Relaxed structures: P42/mnm Ti2N(110) on R-3m CuAlO2(01-12)

4 cells of Ti2N(110) on 5 of CuAlO2(01-12), with [001] along [01-1-1]; the film is strained by +1.6% and −2.8% in the plane and +0.7% along its normal. The learned potential PET-MAD placed the film on the substrate, for up to three pairs of terminations. DFT then relaxed up to 6 Å on each side of the interface, with the rest of the substrate held and the rest of the film rigid, and the same atoms of each slab alone.

The interface (40 Al, 40 Cu, 32 N, 80 O and 64 Ti atoms), relaxed in r2SCAN+rVV10:
256
Lattice="0 5.8806 0 -14.1716 0 0 0 0 46.08" pbc="T T F"
O -12.755 2.818 7.053
O -9.921 2.818 7.053
O -7.087 2.818 7.053
O -4.253 2.818 7.053
O -1.418 2.818 7.053
Cu -12.754 1.032 7.542
Cu -9.92 1.032 7.542
Cu -7.086 1.032 7.542
Cu -4.251 1.032 7.542
Cu -1.417 1.032 7.542
Al -11.338 3.791 7.618
Al -8.504 3.791 7.618
Al -5.669 3.791 7.618
Al -2.835 3.791 7.618
Al -0.001 3.791 7.618
O -12.755 5.087 7.963
O -9.921 5.087 7.963
O -7.087 5.087 7.963
O -4.252 5.087 7.963
O -1.418 5.087 7.963
O -11.338 3.541 9.451
O -8.504 3.541 9.451
O -5.67 3.541 9.451
O -2.835 3.541 9.451
O -0.001 3.541 9.451
Cu -11.336 1.752 9.923
Cu -8.502 1.752 9.923
Cu -5.668 1.752 9.923
Cu -2.833 1.752 9.923
Cu 0.001 1.752 9.923
Al -12.755 4.711 9.893
Al -9.921 4.711 9.893
Al -7.087 4.711 9.893
Al -4.253 4.711 9.893
Al -1.418 4.711 9.893
O -11.338 5.853 10.401
O -8.503 5.853 10.401
O -5.669 5.853 10.401
O -2.835 5.853 10.401
O 0 5.853 10.401
O -12.755 4.255 11.749
O -9.92 4.255 11.749
O -7.086 4.255 11.749
O -4.252 4.255 11.749
O -1.417 4.255 11.749
Cu -12.754 2.466 12.258
Cu -9.92 2.466 12.258
Cu -7.086 2.466 12.258
Cu -4.252 2.466 12.258
Cu -1.417 2.466 12.258
Al -11.337 5.406 12.258
Al -8.503 5.406 12.258
Al -5.669 5.406 12.258
Al -2.834 5.406 12.258
Al 0 5.406 12.258
O -12.754 0.677 12.777
O -9.92 0.677 12.777
O -7.086 0.677 12.777
O -4.252 0.677 12.777
O -1.417 0.677 12.777
O -11.337 4.937 14.098
O -8.503 4.937 14.098
O -5.669 4.937 14.098
O -2.834 4.937 14.098
O 0 4.937 14.098
Al -12.754 0.208 14.616
Al -9.92 0.208 14.616
Al -7.086 0.208 14.616
Al -4.252 0.208 14.616
Al -1.417 0.208 14.616
Cu -11.337 3.148 14.616
Cu -8.503 3.148 14.616
Cu -5.669 3.148 14.616
Cu -2.834 3.148 14.616
Cu 0 3.148 14.616
O -11.337 1.36 15.134
O -8.503 1.36 15.134
O -5.669 1.36 15.134
O -2.834 1.36 15.134
O 0 1.36 15.134
O -12.754 5.62 16.456
O -9.92 5.62 16.456
O -7.086 5.62 16.456
O -4.252 5.62 16.456
O -1.417 5.62 16.456
Al -11.337 0.891 16.974
Al -8.503 0.891 16.974
Al -5.669 0.891 16.974
Al -2.834 0.891 16.974
Al 0 0.891 16.974
Cu -12.754 3.832 16.974
Cu -9.92 3.832 16.974
Cu -7.086 3.832 16.974
Cu -4.252 3.832 16.974
Cu -1.417 3.832 16.974
O -12.754 2.043 17.492
O -9.92 2.043 17.492
O -7.086 2.043 17.492
O -4.252 2.043 17.492
O -1.417 2.043 17.492
O -11.337 0.422 18.813
O -8.503 0.422 18.813
O -5.669 0.422 18.813
O -2.834 0.422 18.813
O 0 0.422 18.813
Al -12.754 1.574 19.331
Al -9.92 1.574 19.331
Al -7.086 1.574 19.331
Al -4.252 1.574 19.331
Al -1.417 1.574 19.331
Cu -11.337 4.515 19.331
Cu -8.503 4.515 19.331
Cu -5.669 4.515 19.331
Cu -2.834 4.515 19.331
Cu 0 4.515 19.331
O -11.316 2.723 19.82
O -2.87 2.724 19.835
O -0.009 2.719 19.806
O -8.495 2.728 19.876
O -5.683 2.729 19.886
O -12.746 1.125 21.152
O -9.913 1.119 21.2
O -7.086 1.112 21.244
O -4.266 1.116 21.222
O -1.438 1.127 21.161
Cu -12.728 5.222 21.548
Al -0.009 2.251 21.641
Cu -1.464 5.225 21.558
Al -11.333 2.279 21.654
Al -8.513 2.266 21.741
Al -2.86 2.279 21.684
Cu -9.927 5.214 21.705
Cu -4.263 5.209 21.743
Al -5.673 2.272 21.758
Cu -7.096 5.202 21.768
O -12.739 3.45 21.99
O -1.462 3.456 22.014
O -9.921 3.424 22.211
O -7.102 3.402 22.304
O -4.275 3.417 22.268
O -0.005 1.97 23.473
O -11.42 1.912 23.554
O -2.758 1.906 23.605
O -8.567 1.833 23.696
O -5.649 1.83 23.746
Al -12.857 3.189 23.791
Al -1.312 3.199 23.808
Cu -11.528 0.133 23.991
Cu -2.634 0.117 24.035
Cu -8.557 0.015 24.105
Cu -5.698 0.006 24.079
Al -10.058 3.078 24.069
Al -7.13 3.011 24.152
Al -4.153 3.055 24.161
O -14.159 4.35 24.19
O -11.486 4.218 24.368
O -2.689 4.195 24.449
O -8.614 4.097 24.624
O -5.662 4.103 24.615
Cu -0.035 0.007 25.303
N -3.828 2.818 26.327
N -10.603 2.826 26.359
Ti -12.072 4.35 26.439
N -7.229 1.466 26.51
Ti -2.373 4.355 26.524
N -10.66 5.804 26.521
N -3.791 5.811 26.524
Ti -12.11 1.388 26.581
Ti -2.355 1.369 26.636
N -0.192 1.384 26.556
Ti -9.22 4.354 26.645
Ti -5.238 4.359 26.632
Ti -9.258 1.367 26.711
Ti -5.217 1.369 26.65
N -0.324 4.321 26.846
N -7.223 4.373 26.904
Ti -0.104 2.802 27.887
Ti -0.121 5.83 27.944
Ti -7.227 0.031 28.011
Ti -7.226 2.819 28.024
Ti -10.802 2.867 28.6
Ti -3.755 2.866 28.6
Ti -10.822 5.792 28.643
Ti -3.741 5.791 28.657
N -0.176 2.863 30.027
Ti -12.916 1.391 30.083
N -10.816 1.397 30.053
Ti -8.711 1.397 30.061
Ti -5.818 1.397 30.086
N -3.717 1.398 30.055
Ti -1.611 1.392 30.056
N -7.268 2.876 30.093
Ti -12.912 4.326 30.104
N -10.822 4.325 30.066
Ti -8.721 4.34 30.094
Ti -5.807 4.339 30.113
N -3.713 4.322 30.067
Ti -1.621 4.324 30.094
N -7.268 5.801 30.088
N -0.179 5.795 30.053
Ti -10.81 2.862 31.486
Ti -3.724 2.862 31.486
Ti -10.81 5.802 31.486
Ti -3.724 5.802 31.486
Ti -7.266 2.862 32.144
Ti -0.18 2.862 32.144
Ti -7.266 5.802 32.144
Ti -0.18 5.802 32.144
Ti -12.251 1.388 33.571
Ti -9.372 1.398 33.571
N -7.269 1.394 33.569
Ti -5.165 1.388 33.571
Ti -2.286 1.398 33.571
N -0.183 1.394 33.569
N -10.811 2.863 33.571
N -3.725 2.863 33.571
Ti -12.251 4.328 33.571
Ti -9.372 4.338 33.571
N -7.269 4.334 33.569
Ti -5.165 4.328 33.571
Ti -2.286 4.338 33.571
N -0.183 4.334 33.569
N -10.811 5.804 33.571
N -3.725 5.804 33.571
Ti -7.266 2.863 34.963
Ti -0.18 2.863 34.963
Ti -7.266 5.803 34.963
Ti -0.18 5.803 34.963
Ti -10.811 2.862 35.655
Ti -3.725 2.862 35.655
Ti -10.811 5.802 35.655
Ti -3.725 5.802 35.655
Ti -12.911 1.39 37.018
Ti -8.712 1.391 37.016
Ti -5.825 1.39 37.018
Ti -1.626 1.391 37.016
N -7.269 2.862 36.995
N -0.183 2.862 36.995
Ti -12.911 4.331 37.018
Ti -8.712 4.331 37.016
Ti -5.825 4.331 37.018
Ti -1.626 4.331 37.016
N -7.269 5.802 36.995
N -0.183 5.802 36.995
N -10.811 1.392 37.138
N -3.725 1.392 37.138
N -10.811 4.332 37.138
N -3.725 4.332 37.138
Ti -10.811 2.862 38.472
Ti -3.725 2.862 38.472
Ti -10.811 5.802 38.472
Ti -3.725 5.802 38.472
Ti -7.278 2.858 38.996
Ti -0.192 2.858 38.996
Ti -7.278 5.799 38.996
Ti -0.192 5.799 38.996

The strained slab of P42/mnm Ti2N(110) alone (32 N and 64 Ti atoms), relaxed in r2SCAN+rVV10:
96
Lattice="0 5.8806 0 -14.1716 0 0 0 0 25.6" pbc="T T F"
N -11.135 2.83 6.5
N -4.05 2.83 6.5
N -11.135 5.771 6.5
N -4.05 5.771 6.5
Ti -12.575 1.36 6.728
Ti -9.7 1.36 6.733
N -7.595 1.36 6.713
Ti -5.489 1.36 6.728
Ti -2.614 1.36 6.733
N -0.509 1.36 6.713
Ti -12.575 4.301 6.728
Ti -9.7 4.301 6.733
N -7.596 4.3 6.713
Ti -5.489 4.301 6.728
Ti -2.614 4.301 6.733
N -0.509 4.3 6.713
Ti -7.59 2.83 7.999
Ti -0.505 2.83 7.999
Ti -7.59 5.771 7.999
Ti -0.506 5.771 7.999
Ti -11.142 2.831 8.694
Ti -4.056 2.831 8.693
Ti -11.142 5.771 8.693
Ti -4.056 5.771 8.693
Ti -13.243 1.361 10.131
N -11.141 1.361 10.122
Ti -9.038 1.361 10.129
Ti -6.157 1.361 10.131
N -4.055 1.361 10.122
Ti -1.953 1.361 10.129
N -7.597 2.831 10.118
N -0.512 2.831 10.118
Ti -13.243 4.301 10.131
N -11.141 4.301 10.122
Ti -9.038 4.301 10.129
Ti -6.157 4.301 10.131
N -4.055 4.301 10.122
Ti -1.952 4.301 10.129
N -7.597 5.771 10.118
N -0.512 5.771 10.118
Ti -11.14 2.831 11.542
Ti -4.054 2.831 11.542
Ti -11.14 5.771 11.542
Ti -4.054 5.771 11.542
Ti -7.597 2.831 12.2
Ti -0.511 2.831 12.2
Ti -7.597 5.771 12.2
Ti -0.511 5.771 12.2
Ti -12.581 1.357 13.627
Ti -9.703 1.367 13.626
N -7.6 1.363 13.625
Ti -5.496 1.357 13.627
Ti -2.617 1.367 13.626
N -0.514 1.363 13.625
N -11.141 2.832 13.627
N -4.056 2.832 13.627
Ti -12.581 4.297 13.627
Ti -9.703 4.307 13.626
N -7.6 4.303 13.625
Ti -5.496 4.297 13.627
Ti -2.617 4.307 13.626
N -0.514 4.303 13.625
N -11.141 5.773 13.627
N -4.056 5.773 13.627
Ti -7.597 2.832 15.019
Ti -0.511 2.832 15.019
Ti -7.597 5.772 15.019
Ti -0.511 5.772 15.019
Ti -11.142 2.831 15.711
Ti -4.056 2.831 15.711
Ti -11.142 5.771 15.711
Ti -4.056 5.771 15.711
Ti -13.242 1.359 17.074
Ti -9.042 1.36 17.072
Ti -6.156 1.359 17.074
Ti -1.956 1.36 17.072
N -7.599 2.831 17.051
N -0.513 2.831 17.051
Ti -13.242 4.3 17.074
Ti -9.042 4.3 17.072
Ti -6.156 4.3 17.074
Ti -1.956 4.3 17.072
N -7.599 5.771 17.051
N -0.513 5.771 17.051
N -11.141 1.361 17.194
N -4.055 1.361 17.194
N -11.141 4.301 17.194
N -4.055 4.301 17.194
Ti -11.142 2.831 18.528
Ti -4.056 2.831 18.528
Ti -11.142 5.771 18.528
Ti -4.056 5.771 18.528
Ti -7.608 2.827 19.052
Ti -0.523 2.827 19.052
Ti -7.608 5.768 19.052
Ti -0.523 5.768 19.052
